Relaxed surfaces of Ti8SbNb3O26 (P1)

Miller indices refer to the conventional cell with roughly a = 16.5 Å, b = 4.7 Å, c = 5.5 Å, alpha = 90.0°, beta = 92.3°, gamma = 81.8°. A slab's termination, or an adsorbate's site, needn't be the most stable one. Unless it was free, the lattice is the bulk crystal's, which may come from another functional.

A (010) slab (6 Nb, 52 O, 2 Sb and 16 Ti atoms), relaxed in r2SCAN with the first 22 atoms held:
76
Lattice="5.4778 0 0 -0.5972 16.3126 0 0 0 24.8307" pbc="T T F"
O 3.106 7.818 6.057
O 4.724 10.393 6.406
O 0.832 12.805 6.835
O 2.999 4.448 7.101
Ti 2.969 6.26 7.101
Ti 4.285 8.772 7.117
O 2.615 15.141 7.113
O 4.112 1.645 7.628
Ti 0.487 11.156 7.566
O 4.558 6.879 7.738
Ti 2.094 13.539 7.948
O 0.628 9.185 8.021
O -0.04 4.347 8.072
O 1.71 6.705 8.331
Nb 3.723 16.211 8.273
O 2.263 11.617 8.426
Nb 3.79 3.358 8.552
O 3.274 9.151 8.631
O 3.856 13.992 8.824
O 4.919 11.526 9.045
O 0.529 0.111 9.12
Ti -0.043 5.835 9.146
O 2.209 2.839 9.43
Ti 1.514 8.327 9.421
O 1.076 14.024 9.437
O 3.248 0.051 9.73
O 3.792 5.127 9.792
Ti 3.214 10.674 9.814
O 4.936 2.678 10.079
Ti 4.767 13.15 10.136
O 0.063 7.55 10.209
O 1.1 5 10.544
O 1.693 9.909 10.546
Sb 1.01 15.711 10.563
O 2.772 7.398 10.855
O 3.31 12.339 10.922
Nb 1.038 2.864 10.955
O 4.42 9.854 11.162
O 4.878 14.816 11.314
Ti 2.671 5.581 11.392
O 1.407 1.079 11.482
O 0.596 12.26 11.531
O 2.827 3.648 11.946
Ti 4.354 7.804 11.861
O 2.145 14.778 11.915
Ti 0.387 10.435 12.101
O 4.393 6.101 12.337
O 4.159 0.981 12.408
Ti 2.11 12.821 12.523
O 0.194 3.455 12.705
O 0.553 8.55 12.738
Nb 3.758 15.593 12.931
O 1.76 5.922 13.122
O 2.166 10.995 13.086
Nb 3.883 2.89 13.322
O 3.368 8.416 13.397
O 3.774 13.389 13.448
O 4.988 10.876 13.705
O -0.056 15.835 13.812
O 2.252 1.949 13.992
Ti 1.566 7.717 13.997
O 1.123 13.305 14.055
Ti 0.338 5.082 14.211
O 4.048 4.354 14.432
Ti 3.135 10.115 14.381
O 2.751 15.539 14.601
Ti 4.735 12.527 14.724
O 4.818 1.815 14.853
O 0.364 6.681 14.997
O 1.882 9.11 15.202
Sb 1.003 15.031 15.168
Nb 1.052 2.008 15.342
O 1.055 3.904 15.523
O 3.534 11.506 15.584
O -0.202 13.853 16.062
O 1.466 0.345 16.292
